Hexagonal Cs2Mn3N2Se from first principles

Cs2Mn3N2Se was derived from Cs2Zn3N2S (P6/mmm; itself a randomly generated crystal) by replacing S by Se, then replacing Zn by Mn.

Method
The geometry is from PBE (Quantum ESPRESSO, 45 Ry cutoff) under symmetry constraints. Single-point runs followed with LDA (VASP). Values from the machine-learned potential MACE-MPA-0 follow a separate relaxation.

Computing times, on virtual CPUs of a shared server
Method | k-points | One run
PBE (Quantum ESPRESSO) | 7×7×5 | 3.8 min on 8 CPUs
LDA (VASP) | 7×7×5 | not given
MACE-MPA-0 | n/a | under 1 s on 1 CPU
One run is the wall time to compute the 8-atom cell from scratch, at fixed geometry with those k-points, plus any analysis of its bands, orbitals and charges, which differs between methods.

A machine-learned potential finds that this structure, once disturbed, distorts and gains at least 274 meV per atom. The density of states is a broadened average over interpolated bands, and can be 20% or more from the value at the Fermi level itself. The formation energy's elemental references include antiferromagnetic fcc Mn. Bulk Cs2Mn3N2Se was computed with parallel spins. At its relaxed geometry under PBE, one antiparallel start ends about 135 meV per magnetic atom lower, so the moment, gap and stability given are not the ground state's.

Structure
{"space_group": "P6/mmm (No. 191)", "abc_angstrom": [6.482, 6.482, 7.215], "angles": [90, 90, 120], "sites": [["N", "2c", 0.3333, 0.6667, 0], ["Se", "1b", 0, 0, 0.5], ["Mn", "3f", 0, 0.5, 0], ["Cs", "2d", 0.3333, 0.6667, 0.5]]}

Properties
Formation energy (eV/atom): PBE gives 0.087, MACE-MPA-0 gives 0.092
Spin moment per atom (μB): PBE gives 1.72, LDA gives 1.67
Volume per atom (Å³): PBE gives 32.82, MACE-MPA-0 gives 29.61
Density of states at E_F (states/eV per atom): PBE gives 0.47, LDA gives 0.60

It has no band gap in PBE. Local-orbital PBE in the program SIESTA disagrees on the formation energy, giving −0.055 eV/atom.

Stability
At 0 K, MACE-MPA-0 finds it unstable, with imaginary vibration at the zone centre (down to 199i cm⁻¹). In PBE it is unstable against its elements.